Relaxed crystal structures

Na2PdP2 (Cmcm), no spin, relaxed in r2SCAN+rVV10:
{"group": "Cmcm", "cell": {"a": 4.886, "b": 15.814, "c": 5.485}, "sites": [["Na", "4c", 0, 0.5977, 0.25], ["Na", "4c", 0, 0.2799, 0.25], ["Pd", "4c", 0, 0.0156, 0.25], ["P", "8f", 0, 0.8734, 0.0513]]}

Na2PdP2 (Cmcm), relaxed in r2SCAN+rVV10:
{"group": "Cmcm", "cell": {"a": 5.785, "b": 12.918, "c": 5.578}, "sites": [["Na", "4c", 0, 0.2053, 0.25], ["Na", "4c", 0, 0.5725, 0.25], ["Pd", "4a", 0, 0, 0], ["P", "8g", 0.1874, 0.874, 0.25]]}

Cs2PdP2 (Cmcm), relaxed in r2SCAN+rVV10:
{"group": "Cmcm", "cell": {"a": 6.82, "b": 14.829, "c": 6.156}, "sites": [["Cs", "4c", 0, 0.2129, 0.25], ["Cs", "4c", 0, 0.5853, 0.25], ["Pd", "4a", 0, 0, 0], ["P", "8g", 0.1588, 0.899, 0.25]]}

RbKPdP2 (Cmcm), relaxed in r2SCAN+rVV10:
{"group": "Cmcm", "cell": {"a": 6.551, "b": 13.541, "c": 5.952}, "sites": [["K", "4c", 0, 0.2103, 0.25], ["Rb", "4c", 0, 0.5924, 0.25], ["Pd", "4a", 0, 0, 0], ["P", "8g", 0.1656, 0.8857, 0.25]]}

CsKPdP2 (Cmcm), relaxed in r2SCAN+rVV10:
{"group": "Cmcm", "cell": {"a": 6.825, "b": 13.351, "c": 6.046}, "sites": [["K", "4c", 0, 0.2113, 0.25], ["Cs", "4c", 0, 0.5987, 0.25], ["Pd", "4a", 0, 0, 0], ["P", "8g", 0.1587, 0.8858, 0.25]]}

Rb2PdP2 (Cmcm), relaxed in r2SCAN+rVV10:
{"group": "Cmcm", "cell": {"a": 6.526, "b": 14.401, "c": 5.987}, "sites": [["Rb", "4c", 0, 0.2113, 0.25], ["Rb", "4c", 0, 0.5826, 0.25], ["Pd", "4a", 0, 0, 0], ["P", "8g", 0.1662, 0.893, 0.25]]}

CsNaPdP2 (Cmcm), relaxed in r2SCAN+rVV10:
{"group": "Cmcm", "cell": {"a": 6.703, "b": 12.55, "c": 5.905}, "sites": [["Na", "4c", 0, 0.2093, 0.25], ["Cs", "4c", 0, 0.5986, 0.25], ["Pd", "4a", 0, 0, 0], ["P", "8g", 0.1617, 0.8759, 0.25]]}

CsRbK2Pd2P4 (Amm2), relaxed in r2SCAN+rVV10:
{"group": "Amm2", "cell": {"a": 6.006, "b": 6.696, "c": 13.43}, "sites": [["K", "2a", 0, 0, 0.211], ["K", "2b", 0.5, 0, 0.7891], ["Cs", "2a", 0, 0, 0.5999], ["Rb", "2b", 0.5, 0, 0.4082], ["Pd", "4c", 0.2494, 0, -0.0005], ["P", "4d", 0, 0.1621, 0.8848], ["P", "4e", 0.5, 0.1616, 0.1133]]}

RbKPdP2 (Cmc21), relaxed in r2SCAN+rVV10:
{"group": "Cmc2_1", "cell": {"a": 5.633, "b": 11.597, "c": 7.214}, "sites": [["Rb", "4a", 0, 0.0646, 0], ["K", "4a", 0, 0.4167, 0.2206], ["Pd", "4a", 0, 0.2465, 0.5652], ["P", "8b", 0.1953, 0.3219, 0.8421]]}

RbKPdP2 (Cmcm), relaxed in r2SCAN+rVV10:
{"group": "Cmcm", "cell": {"a": 6.254, "b": 14.92, "c": 5.871}, "sites": [["Rb", "4c", 0, 0.2112, 0.25], ["K", "4c", 0, 0.5705, 0.25], ["Pd", "4a", 0, 0, 0], ["P", "8g", 0.1733, 0.8946, 0.25]]}
